Relaxed structures from a DFT study of Al in place of Hf paired with a vacancy of O at the 180° domain wall on (010) in polar orthorhombic (Pca21) HfO2

They can include metastable forms and reference structures, such as a clean host or a free molecule. Learned potentials proposed many of the starting structures, and made any amorphous part.

The defect with the wall at one place (AlHf71O143, charge +1), relaxed in r2SCAN+rVV10:
215
Lattice="5.0433 5.2312 0 -5.0433 5.2312 0 -0.0006 0.0002 45.3435" pbc="T T T"
Hf 0.085 2.525 1.209
Hf -2.432 5.32 1.211
Hf 2.611 5.32 1.211
Hf 0.085 7.756 1.209
O 1.808 1.891 2.227
O -0.715 5.963 2.229
O 4.328 5.963 2.229
O 1.808 7.122 2.227
O -0.794 3.381 2.816
O -3.316 4.472 2.817
O 1.727 4.472 2.817
O -0.794 8.612 2.816
Hf -2.52 2.77 3.875
Hf 2.523 2.77 3.875
Hf 0.002 5.083 3.877
Hf 0.002 10.314 3.877
O -1.246 1.419 4.867
O -3.768 6.437 4.867
O 1.275 6.437 4.867
O -1.246 6.65 4.867
O 1.277 3.829 5.238
O -1.245 4.027 5.238
O 3.799 4.027 5.238
O 1.277 9.06 5.238
Hf 0.012 2.459 6.223
Hf -2.509 5.399 6.223
Hf 2.534 5.399 6.223
Hf 0.012 7.691 6.223
O 1.822 1.922 7.221
O -0.7 5.938 7.221
O 4.343 5.938 7.221
O 1.822 7.153 7.221
O -0.695 3.319 7.921
O -3.217 4.542 7.921
O 1.826 4.542 7.921
O -0.695 8.55 7.922
Hf -2.51 2.787 8.901
Hf 2.534 2.787 8.901
Hf 0.012 5.076 8.902
Hf 0.013 10.307 8.902
O -1.254 1.415 9.905
O -3.776 6.449 9.905
O 1.267 6.449 9.905
O -1.254 6.646 9.906
O 1.278 3.822 10.274
O -1.244 4.043 10.274
O 3.8 4.043 10.275
O 1.278 9.053 10.274
Hf -2.527 5.392 11.248
Hf 2.517 5.392 11.248
Hf -0.005 2.475 11.251
Hf -0.006 7.707 11.251
O 1.704 1.852 12.334
O -0.819 6.016 12.334
O 4.224 6.015 12.333
O 1.703 7.083 12.334
O -0.72 3.357 12.91
O -3.243 4.51 12.908
O 1.8 4.509 12.907
O -0.72 8.588 12.911
Hf -2.44 2.722 13.913
Hf 2.604 2.721 13.914
Hf -4.957 5.154 13.911
Hf 0.088 5.154 13.911
O -1.241 4.184 15.149
O -1.298 1.488 15.178
O 1.282 3.701 15.154
O 3.802 4.184 15.15
O -3.819 6.398 15.168
O 1.225 6.398 15.167
O -1.299 6.719 15.181
O 1.283 8.933 15.155
Hf -0.077 2.729 16.344
Hf -2.595 5.162 16.344
Hf 2.448 5.164 16.344
Hf -0.076 7.961 16.347
O -1.8 3.368 17.395
O 3.241 3.367 17.396
O -4.326 4.534 17.393
O 0.719 4.532 17.393
O 0.754 1.894 18.001
O -1.772 6.001 18.004
O 3.274 6.005 17.999
O 0.752 7.127 18
Hf -0.025 0.183 19.014
Hf -0.027 5.405 19.014
Hf -2.55 7.722 19.014
Hf 2.497 7.726 19.016
O 1.229 3.841 20.035
O -1.288 4.053 20.042
O 3.751 4.055 20.038
O 1.23 9.087 20.036
O -1.317 1.439 20.406
O -3.843 6.47 20.426
O 1.203 6.472 20.408
O -1.32 6.669 20.413
Hf -0.05 8.048 21.348
Hf -0.042 2.804 21.378
Hf -2.563 5.101 21.369
Hf 2.473 5.099 21.356
O -1.86 3.344 22.385
O 3.19 3.351 22.404
O -4.379 4.556 22.404
O 0.649 4.568 22.368
O 0.643 1.962 23.146
O -1.905 5.956 23.102
O 3.175 5.952 23.067
O 0.632 7.187 23.08
Hf -0.056 5.452 24.035
Hf 2.421 7.7 24.016
Hf -0.062 0.203 24.057
Hf -2.562 7.729 24.067
O 1.207 3.906 25.021
O -1.318 4.054 25.041
O 3.734 4.081 25.099
O 1.205 9.099 25.095
O -1.366 1.451 25.381
O 1.196 6.439 25.44
O -1.318 6.686 25.425
O 1.156 1.294 25.599
Hf -0.14 2.879 26.233
Hf -0.023 8.024 26.44
Hf -2.606 5.087 26.466
Hf 2.522 5.111 26.452
O -1.793 3.357 27.416
O -1.809 8.558 27.423
O 0.792 4.263 27.514
O -4.32 4.537 27.562
O -1.743 6.004 28.035
O 3.569 5.996 28.028
O 0.843 6.994 27.993
Al 4.934 5.202 29.055
Hf -0.006 5.338 29.073
Hf 2.55 7.621 29.103
Hf -2.411 7.709 29.148
O -3.894 6.323 29.884
O -1.271 4.01 30.02
O 3.857 4.031 29.986
O 1.278 3.725 30.067
O 1.303 8.897 30.121
O 1.23 6.336 30.389
O -1.316 1.375 30.498
O -1.296 6.614 30.457
Hf -0.065 2.766 31.407
Hf -2.613 5.042 31.361
Hf 2.544 5.046 31.432
Hf 0.02 7.971 31.439
O -1.834 3.34 32.384
O -4.38 4.543 32.352
O 0.702 4.512 32.381
O -1.804 8.531 32.358
O 0.776 1.843 32.967
O -1.81 5.907 33.048
O 3.232 5.925 33.105
O 0.738 7.127 33.089
Hf 0.002 0.144 34.1
Hf -0.003 5.369 34.078
Hf -2.506 7.649 34.068
Hf 2.532 7.667 34.109
O 1.251 3.802 35.022
O -1.269 3.996 35.044
O 3.776 3.991 35.029
O 1.25 9.052 35.03
O -1.241 1.378 35.44
O -3.775 6.442 35.405
O 1.271 6.435 35.438
O -1.254 6.608 35.424
Hf 0.007 2.773 36.429
Hf 2.522 5.042 36.424
Hf -2.523 5.051 36.428
Hf -0.001 7.994 36.426
O -1.824 3.294 37.391
O -4.348 4.528 37.384
O 0.702 4.526 37.39
O -1.823 8.519 37.389
O 0.712 1.9 38.097
O -1.814 5.914 38.1
O 3.224 5.912 38.099
O 0.702 7.138 38.106
Hf -0.001 0.147 39.106
Hf 0.002 5.38 39.109
Hf -2.52 7.669 39.109
Hf 2.522 7.67 39.106
O 1.253 3.811 40.075
O -1.269 4.008 40.076
O 3.774 4.007 40.076
O 1.253 9.044 40.074
O -1.255 1.397 40.448
O -3.777 6.422 40.449
O 1.266 6.422 40.452
O -1.255 6.628 40.451
Hf 0.012 2.755 41.453
Hf -2.51 5.067 41.455
Hf 2.534 5.067 41.455
Hf 0.013 7.987 41.453
O -1.725 3.356 42.492
O -4.247 4.466 42.492
O 0.796 4.465 42.492
O -1.724 8.587 42.492
O 0.736 1.877 43.09
O -1.787 5.944 43.093
O 3.257 5.944 43.092
O 0.736 7.109 43.091
Hf -0.06 0.081 44.123
Hf -0.06 5.313 44.123
Hf -2.586 7.748 44.121
Hf 2.457 7.748 44.122
O -1.243 1.541 45.328
O 1.261 3.761 45.32
O -1.26 4.076 45.33
O 3.784 4.076 45.33
O -3.766 6.296 45.333
O 1.277 6.296 45.333
O -1.243 6.772 45.329
O 1.261 8.993 45.32

The defect with the wall at one place (AlHf71O143, charge +1), relaxed in r2SCAN+rVV10:
215
Lattice="5.0433 5.2312 0 -5.0433 5.2312 0 -0.0006 0.0002 45.3435" pbc="T T T"
O -1.321 1.502 0.011
O 1.268 3.711 0.043
O -1.259 4.037 0.005
O 3.784 4.038 0.006
O -3.836 6.249 -0.001
O -1.323 6.734 0.014
O 1.268 8.945 0.043
Hf 0.043 2.467 1.194
Hf -2.488 5.258 1.19
Hf 2.553 5.261 1.192
Hf 0.045 7.699 1.196
O -0.766 5.895 2.247
O 4.276 5.893 2.249
O 1.758 7.047 2.245
O -3.304 7.03 2.265
O -0.801 3.299 2.834
O -3.312 4.409 2.846
O 1.723 4.403 2.835
O -0.794 8.532 2.84
Hf -2.526 2.692 3.859
Hf 2.516 2.69 3.858
Hf -0.011 5.009 3.852
Hf 0.005 10.256 3.856
O -1.259 1.355 4.897
O -3.779 6.344 4.937
O 1.257 6.351 4.871
O -1.277 6.574 4.893
O 1.288 3.718 5.248
O -1.235 3.966 5.245
O 3.812 3.97 5.232
O 1.296 8.966 5.264
Hf -0.002 2.384 6.23
Hf -2.508 5.293 6.238
Hf 2.528 5.308 6.192
Hf 0.001 7.617 6.189
O -0.767 5.915 7.268
O 4.243 5.904 7.308
O 1.73 7.013 7.256
O -3.366 6.959 7.404
O 1.799 4.411 7.85
O -0.747 3.259 7.885
O -0.66 8.539 7.871
O -3.194 4.441 7.972
Hf -2.391 7.964 8.846
Hf -2.502 2.618 8.861
Hf 0.075 5.005 8.86
Hf 0.116 10.318 8.903
O -1.256 6.576 9.942
O -1.264 1.401 10.005
O 1.298 6.207 10.02
O 3.845 4.093 10.113
O 1.326 3.576 10.196
O -1.192 3.994 10.187
O 1.306 8.78 10.267
O -3.843 6.223 10.437
Hf -0.118 2.523 11.271
Hf -0.093 7.622 11.27
Hf -2.516 4.993 11.38
Hf 2.619 5.169 11.39
O -1.429 8.695 12.417
O -1.281 6.149 12.532
O 4.18 6.093 12.505
O 1.363 6.779 12.533
O -1.38 3.5 12.603
O 1.18 4.021 12.698
O -3.818 4.376 12.87
Al 0.013 0.065 13.897
Hf -0.024 5.23 13.886
Hf 2.569 2.901 14.026
Hf 2.329 8.037 13.981
O 1.189 1.262 14.677
O 3.825 4.322 14.906
O -1.384 1.692 15.047
O 1.2 6.428 15.011
O -1.276 6.873 15.042
O -1.257 4.225 15.144
O 1.316 3.923 15.304
O 1.276 9.109 15.396
Hf -0.021 2.583 16.274
Hf -2.57 5.473 16.269
Hf 2.594 5.463 16.294
Hf 0.063 7.733 16.387
O -0.654 0.766 17.232
O 1.776 1.978 17.197
O -0.765 5.988 17.298
O 1.796 7.156 17.335
O -0.772 3.398 17.928
O 1.766 4.586 17.947
O -0.827 8.685 17.881
O -3.265 4.586 17.962
Hf 2.47 2.848 18.95
Hf -2.545 2.861 19.001
Hf -0.025 5.14 18.972
Hf -0.024 10.379 18.973
O -1.271 1.465 19.913
O -3.796 6.52 19.907
O 1.242 6.511 19.939
O -1.278 6.712 19.916
O 1.229 3.892 20.313
O -1.289 4.079 20.318
O 3.746 4.069 20.29
O 1.219 9.141 20.321
Hf -0.023 2.511 21.313
Hf -2.546 5.471 21.311
Hf 2.498 5.454 21.309
Hf -0.029 7.74 21.308
O -0.718 0.746 22.265
O 1.796 1.985 22.274
O -0.726 5.984 22.275
O 1.802 7.216 22.274
O -0.729 3.369 22.986
O -3.248 4.595 22.983
O 1.788 4.592 22.982
O -0.736 8.605 22.981
Hf -2.549 2.835 23.987
Hf 2.495 2.836 23.991
Hf -0.028 5.125 23.988
Hf -0.026 10.356 23.986
O -1.28 1.457 24.951
O -3.801 6.497 24.954
O 1.242 6.495 24.955
O -1.281 6.691 24.954
O 1.229 3.875 25.331
O -1.292 4.08 25.332
O 3.751 4.08 25.33
O 1.228 9.106 25.329
Hf -0.039 2.513 26.327
Hf -2.561 5.433 26.333
Hf 2.482 5.433 26.333
Hf -0.038 7.745 26.328
O 1.696 1.912 27.368
O -0.823 6.035 27.369
O 4.221 6.034 27.368
O 1.697 7.143 27.368
O -0.763 3.391 27.964
O -3.281 4.556 27.971
O 1.763 4.557 27.971
O -0.764 8.622 27.964
Hf -2.48 2.744 28.993
Hf 2.563 2.744 28.993
Hf 0.029 5.179 28.998
Hf 0.029 10.411 28.998
O -1.289 1.49 30.183
O 1.214 3.711 30.197
O -1.302 4.188 30.21
O 3.741 4.188 30.21
O -3.815 6.409 30.214
O 1.228 6.409 30.214
O -1.289 6.722 30.183
O 1.214 8.943 30.196
Hf -0.109 2.719 31.42
Hf -2.644 5.155 31.426
Hf 2.4 5.155 31.426
Hf -0.109 7.95 31.42
O -1.839 3.344 32.436
O 3.204 3.344 32.437
O 0.687 4.505 32.444
O 0.687 9.736 32.444
O 0.761 1.857 33.03
O -1.757 5.994 33.031
O 3.286 5.994 33.031
O 0.761 7.088 33.03
Hf -0.032 0.153 34.089
Hf -0.032 5.385 34.089
Hf -2.552 7.697 34.083
Hf 2.491 7.697 34.083
O 1.217 3.816 35.075
O -1.303 4.027 35.075
O 3.74 4.027 35.075
O 1.217 9.047 35.075
O -1.308 1.404 35.448
O -3.828 6.439 35.449
O 1.215 6.439 35.449
O -1.308 6.635 35.449
Hf -0.042 2.773 36.43
Hf -2.565 5.064 36.428
Hf 2.478 5.064 36.428
Hf -0.042 8.004 36.43
O -1.855 3.307 37.425
O 3.188 3.307 37.425
O 0.668 4.524 37.426
O 0.668 9.755 37.426
O 0.661 1.911 38.128
O -1.859 5.916 38.128
O 3.184 5.917 38.128
O 0.661 7.142 38.128
Hf -0.045 0.152 39.105
Hf -0.045 5.383 39.105
Hf -2.565 7.671 39.103
Hf 2.478 7.671 39.103
O 1.222 3.811 40.107
O -1.298 4.005 40.106
O 3.745 4.005 40.106
O 1.222 9.042 40.106
O -1.311 1.402 40.477
O -3.832 6.414 40.478
O 1.211 6.414 40.478
O -1.311 6.633 40.477
Hf -2.55 5.061 41.444
Hf 2.494 5.061 41.444
Hf -0.027 2.747 41.452
Hf -0.027 7.979 41.451
O -1.737 3.372 42.534
O -4.256 4.438 42.531
O 0.788 4.437 42.531
O -1.737 8.603 42.533
O 0.682 1.866 43.113
O -1.835 5.946 43.102
O 3.208 5.945 43.102
O 0.682 7.098 43.112
Hf -0.13 5.292 44.101
Hf 4.915 5.292 44.102
Hf -2.634 7.724 44.111
Hf 2.408 7.722 44.111
O 1.205 6.248 45.339

The defect with the wall at one place (AlHf71O143, charge +1), relaxed in r2SCAN+rVV10:
215
Lattice="5.0433 5.2312 0 -5.0433 5.2312 0 -0.0006 0.0002 45.3435" pbc="T T T"
O -1.261 4.084 0.002
O 3.783 4.084 0.002
O -3.795 6.304 -0.004
O 1.248 6.304 -0.004
Hf 0.064 2.533 1.204
Hf -2.454 5.327 1.205
Hf 2.589 5.328 1.205
Hf 0.064 7.764 1.204
O 1.788 1.899 2.233
O -0.735 5.968 2.235
O 4.309 5.968 2.235
O 1.788 7.131 2.233
O -0.798 3.381 2.83
O -3.32 4.486 2.83
O 1.723 4.486 2.83
O -0.798 8.612 2.83
Hf -2.532 2.777 3.872
Hf 2.511 2.777 3.871
Hf -0.011 5.09 3.873
Hf -0.011 10.321 3.873
O -1.264 1.424 4.876
O -3.786 6.446 4.876
O 1.257 6.445 4.876
O -1.264 6.655 4.876
O 1.269 3.835 5.247
O -1.253 4.035 5.248
O 3.791 4.035 5.248
O 1.269 9.066 5.247
Hf -0.001 2.467 6.22
Hf -2.522 5.405 6.22
Hf 2.521 5.404 6.22
Hf -0.001 7.698 6.22
O 1.806 1.925 7.232
O -0.716 5.947 7.232
O 4.328 5.946 7.231
O 1.807 7.157 7.23
O -0.703 3.324 7.93
O 1.819 4.55 7.931
O -3.225 4.55 7.931
O -0.702 8.555 7.931
Hf -2.518 2.794 8.897
Hf 2.527 2.793 8.899
Hf 0.005 5.082 8.899
Hf 0.005 10.313 8.899
O -1.268 1.422 9.914
O -3.788 6.454 9.919
O 1.253 6.455 9.915
O -1.267 6.653 9.92
O 1.275 3.824 10.284
O -1.247 4.053 10.282
O 3.797 4.052 10.284
O 1.276 9.057 10.285
Hf -0.016 2.48 11.246
Hf -2.535 5.396 11.25
Hf 2.509 5.399 11.246
Hf -0.012 7.713 11.249
O 4.204 6.03 12.349
O 1.686 7.083 12.346
O 1.673 1.843 12.36
O -0.843 6.038 12.357
O -0.731 3.371 12.907
O -3.246 4.517 12.921
O 1.797 4.51 12.912
O -0.721 8.606 12.916
Hf -2.438 2.725 13.91
Hf 2.613 2.726 13.899
Hf 0.084 5.147 13.906
Hf -4.955 5.167 13.912
O -1.315 1.495 15.181
O 1.29 3.683 15.155
O -1.227 4.178 15.163
O 3.81 4.187 15.163
O -3.85 6.382 15.226
O 1.202 6.393 15.176
O -1.325 6.723 15.193
O 1.286 8.93 15.165
Hf 2.439 5.162 16.334
Hf -0.088 7.961 16.33
Hf -0.067 2.714 16.36
Hf -2.59 5.153 16.352
O -1.791 3.366 17.406
O -4.307 4.511 17.436
O 0.715 4.524 17.384
O -1.787 8.606 17.427
O -1.795 6.005 18.01
O 3.287 6.003 17.97
O 0.74 7.109 17.982
O 0.742 1.9 18.071
Hf -0.039 0.176 19.028
Hf -0.029 5.416 19.001
Hf -2.537 7.741 19.037
Hf 2.444 7.713 18.98
O 1.218 3.87 20.019
O -1.302 4.063 20.042
O 3.746 4.096 20.092
O 1.22 9.064 20.085
O -1.361 1.458 20.34
O 1.205 6.41 20.398
O -1.309 6.69 20.384
O 1.158 1.263 20.575
Hf -0.133 2.856 21.226
Hf -2.595 5.078 21.446
Hf 2.531 5.113 21.441
Hf -0.014 8.002 21.416
O -1.771 3.358 22.411
O -1.785 8.557 22.409
O 0.817 4.235 22.514
O -4.297 4.508 22.542
O -1.724 6.01 23.006
O 3.611 6.002 23.001
O 0.884 6.961 22.95
Al 4.963 5.176 24.025
Hf -0.003 5.331 24.049
Hf 2.559 7.617 24.084
Hf -2.415 7.716 24.125
O -3.891 6.316 24.852
O -1.271 4.018 25.008
O 3.856 4.038 24.966
O 1.279 3.723 25.063
O 1.301 8.897 25.094
O 1.225 6.335 25.366
O -1.3 6.622 25.434
O -1.325 1.388 25.493
Hf -2.616 5.049 26.339
Hf -0.073 2.775 26.397
Hf 2.543 5.052 26.414
Hf 0.016 7.974 26.418
O -4.383 4.55 27.328
O -1.803 8.537 27.342
O -1.837 3.35 27.372
O 0.701 4.519 27.369
O 0.775 1.849 27.951
O -1.811 5.916 28.028
O 3.23 5.931 28.091
O 0.736 7.134 28.071
Hf -2.508 7.656 29.05
Hf 0 0.149 29.079
Hf -0.005 5.377 29.06
Hf 2.529 7.673 29.092
O 1.25 3.81 30.004
O -1.27 4.001 30.025
O 3.775 3.995 30.011
O 1.247 9.06 30.01
O -1.243 1.381 30.424
O -3.777 6.449 30.388
O 1.268 6.444 30.422
O -1.258 6.613 30.408
Hf 0.003 2.781 31.409
Hf 2.519 5.046 31.404
Hf -2.526 5.056 31.408
Hf -0.005 8.002 31.407
O -1.836 3.295 32.366
O -4.359 4.54 32.359
O 0.691 4.538 32.366
O -1.835 8.52 32.365
O 0.705 1.91 33.084
O -1.821 5.915 33.087
O 3.217 5.914 33.086
O 0.694 7.148 33.092
Hf 0.002 0.159 34.088
Hf 0.005 5.392 34.091
Hf -2.517 7.669 34.092
Hf 2.524 7.67 34.088
O 1.256 3.831 35.038
O -1.266 4 35.038
O 3.777 3.999 35.038
O 1.256 9.064 35.037
O -1.254 1.382 35.44
O -3.777 6.449 35.441
O 1.267 6.449 35.444
O -1.255 6.612 35.443
Hf 0 2.778 36.422
Hf -2.521 5.054 36.423
Hf 2.523 5.054 36.424
Hf 0.001 8.009 36.423
O -1.827 3.299 37.396
O -4.348 4.534 37.396
O 0.695 4.534 37.396
O -1.826 8.53 37.396
O 0.694 1.916 38.111
O -1.829 5.918 38.112
O 3.215 5.919 38.111
O 0.693 7.147 38.112
Hf -0.008 0.158 39.104
Hf -0.009 5.389 39.104
Hf -2.53 7.678 39.104
Hf 2.513 7.678 39.105
O 1.248 3.822 40.084
O -1.274 4.015 40.084
O 3.77 4.015 40.084
O 1.248 9.053 40.084
O -1.269 1.407 40.459
O -3.791 6.43 40.459
O 1.252 6.43 40.459
O -1.27 6.638 40.459
Hf 0.002 2.764 41.449
Hf 0.002 7.995 41.449
Hf -2.519 5.075 41.451
Hf 2.524 5.075 41.451
O -1.728 3.371 42.504
O -4.25 4.468 42.505
O 0.793 4.469 42.505
O -1.728 8.602 42.504
O 0.717 1.885 43.097
O -1.806 5.954 43.099
O 3.238 5.954 43.099
O 0.717 7.116 43.096
Hf -0.081 0.09 44.118
Hf -0.081 5.321 44.118
Hf -2.607 7.756 44.116
Hf 2.436 7.756 44.116
O -1.272 1.549 45.335
O 1.259 3.77 45.336
O -1.272 6.781 45.335
O 1.259 9.001 45.336

The defect with the wall at one place (AlHf71O143, charge +1), relaxed in r2SCAN+rVV10:
215
Lattice="5.0433 5.2312 0 -5.0433 5.2312 0 -0.0006 0.0002 45.3435" pbc="T T T"
O -1.265 4.105 0.019
O 3.778 4.105 0.019
O -3.795 6.323 0.005
O 1.248 6.323 0.005
Hf 0.06 2.567 1.204
Hf -2.442 5.365 1.213
Hf 2.602 5.366 1.213
Hf 0.06 7.798 1.204
O -0.731 0.787 2.238
O 1.798 1.953 2.227
O -0.731 6.018 2.238
O 1.798 7.184 2.227
O -0.791 3.433 2.829
O -3.318 4.535 2.829
O 1.726 4.535 2.829
O -0.791 8.664 2.829
Hf -2.526 2.829 3.871
Hf 2.517 2.829 3.871
Hf -0.003 5.141 3.88
Hf -0.003 10.372 3.88
O -1.252 1.479 4.871
O -3.775 6.503 4.87
O 1.268 6.503 4.87
O -1.252 6.71 4.871
O 1.278 3.895 5.246
O -1.245 4.087 5.247
O 3.798 4.087 5.247
O 1.278 9.126 5.246
Hf 0.012 2.524 6.221
Hf -2.508 5.468 6.218
Hf 2.536 5.468 6.218
Hf 0.012 7.755 6.221
O -0.687 0.77 7.218
O 1.836 1.998 7.217
O -0.688 6.001 7.218
O 1.836 7.229 7.217
O -0.68 3.386 7.933
O -3.205 4.62 7.932
O 1.839 4.621 7.932
O -0.68 8.617 7.933
Hf -2.507 2.868 8.898
Hf 2.537 2.868 8.898
Hf 0.017 5.146 8.902
Hf 0.016 10.376 8.902
O -1.249 1.478 9.885
O -3.771 6.544 9.887
O 1.271 6.544 9.887
O -1.249 6.71 9.888
O -3.756 3.928 10.29
O 1.287 3.926 10.29
O -1.236 4.097 10.288
O 3.807 4.096 10.291
Hf 0.015 2.539 11.232
Hf -2.504 5.492 11.23
Hf 2.54 5.493 11.232
Hf 0.019 7.772 11.236
O -0.68 0.791 12.244
O 1.836 2.011 12.247
O -0.684 6.026 12.245
O 1.848 7.25 12.241
O -0.658 3.402 12.956
O -3.183 4.646 12.962
O 1.859 4.642 12.957
O -0.651 8.633 12.964
Hf -2.483 2.893 13.913
Hf 2.557 2.887 13.909
Hf 0.036 5.165 13.914
Hf 0.046 10.407 13.917
O -1.231 1.511 14.917
O 1.285 6.56 14.916
O -1.243 6.735 14.924
O -3.746 6.553 14.953
O -3.721 3.94 15.331
O 1.317 3.925 15.311
O -1.214 4.143 15.298
O 3.831 4.135 15.294
Hf 0.022 7.799 16.223
Hf 0.027 2.561 16.256
Hf -2.485 5.499 16.292
Hf 2.559 5.495 16.256
O -0.743 0.876 17.325
O -0.75 6.148 17.338
O 1.747 7.216 17.305
O 1.73 1.974 17.402
O -0.708 3.519 17.886
O -0.625 8.774 17.91
O -3.161 4.701 18.043
O 1.852 4.661 17.951
Hf -2.405 2.848 18.832
Hf 2.738 2.903 18.867
Hf -4.966 5.244 18.996
Hf 0.077 5.207 18.952
O -1.196 1.571 19.884
O -1.222 6.776 19.991
O 1.277 3.601 20.171
O 3.816 4.256 20.248
O 1.263 8.827 20.189
O -1.202 4.177 20.267
O 1.278 6.237 20.285
O -3.933 6.24 20.707
Hf -0.157 2.591 21.274
Hf -0.026 7.753 21.378
Hf -2.663 4.895 21.544
Hf 2.393 4.993 21.555
O -1.721 8.435 22.401
O -1.714 3.229 22.488
O 0.915 3.908 22.681
O 0.817 9.373 22.66
O 3.799 5.96 22.826
O 1.095 6.593 22.794
O -1.564 5.968 22.865
Al -0.095 10.268 23.942
Hf -0.027 5.167 24.035
Hf 2.517 7.518 24.082
Hf -2.494 7.656 24.067
O -3.859 6.114 24.704
O 3.796 3.99 24.93
O -1.329 3.97 25.034
O 1.243 3.559 25.176
O 1.287 8.72 25.168
O 1.173 6.193 25.323
O -1.362 6.57 25.379
O 3.694 6.559 25.456
Hf -2.697 5.006 26.319
Hf 2.507 4.974 26.414
Hf -0.065 7.874 26.428
Hf -0.178 2.737 26.469
O 0.586 9.729 27.31
O -1.899 3.328 27.409
O 0.666 4.466 27.404
O -1.835 8.495 27.363
O 0.752 1.778 27.942
O -1.838 5.883 27.999
O 3.202 5.905 28.068
O 0.705 7.073 28.066
Hf -0.051 0.089 29.073
Hf -0.06 5.327 29.072
Hf -2.557 7.603 29.058
Hf 2.474 7.619 29.111
O 1.198 3.754 30.016
O -1.325 3.959 30.037
O 3.719 3.952 30.015
O 1.192 9.008 30.013
O -3.828 6.394 30.383
O 1.216 6.394 30.427
O -1.31 6.571 30.409
O 3.752 6.563 30.424
Hf -0.046 2.733 31.417
Hf -2.578 5.014 31.42
Hf 2.471 5 31.415
Hf -0.056 7.959 31.416
O -1.882 3.252 32.371
O 0.644 4.493 32.373
O -1.878 8.479 32.372
O 0.637 9.727 32.364
O 0.67 1.867 33.085
O -1.859 5.878 33.089
O 3.177 5.875 33.09
O 0.656 7.108 33.096
Hf -0.036 0.123 34.096
Hf -0.032 5.355 34.098
Hf -2.555 7.633 34.102
Hf 2.486 7.633 34.098
O 1.22 3.797 35.042
O -1.303 3.967 35.041
O 3.74 3.966 35.042
O 1.219 9.031 35.04
O -1.288 1.35 35.443
O -3.812 6.416 35.444
O 1.232 6.416 35.447
O -1.288 6.58 35.446
Hf -0.034 2.748 36.429
Hf -2.553 5.026 36.432
Hf 2.49 5.026 36.433
Hf -0.032 7.98 36.429
O -1.857 3.273 37.399
O 0.663 4.508 37.398
O -1.856 8.504 37.399
O 0.663 9.74 37.398
O 0.67 1.893 38.114
O -1.854 5.895 38.115
O 3.19 5.896 38.114
O 0.67 7.125 38.114
Hf -0.029 0.139 39.11
Hf -0.03 5.37 39.11
Hf -2.553 7.657 39.113
Hf 2.49 7.658 39.113
O 1.228 3.807 40.084
O -1.296 3.998 40.085
O 3.748 3.999 40.085
O 1.228 9.038 40.084
O -1.286 1.391 40.461
O -3.809 6.415 40.46
O 1.234 6.415 40.46
O -1.286 6.622 40.461
Hf -0.015 2.753 41.451
Hf -2.535 5.065 41.46
Hf 2.508 5.065 41.46
Hf -0.015 7.984 41.451
O -1.743 3.358 42.501
O -4.27 4.461 42.502
O 0.773 4.461 42.502
O -1.743 8.589 42.502
O 0.713 1.876 43.093
O -1.816 5.941 43.105
O 3.227 5.941 43.105
O 0.713 7.107 43.093
Hf -0.077 0.096 44.127
Hf 2.424 2.528 44.118
Hf -0.077 5.327 44.127
Hf 2.424 7.76 44.118
O -1.266 1.571 45.326
O 1.248 3.789 45.312
O -1.266 6.802 45.326
O 1.248 9.021 45.312
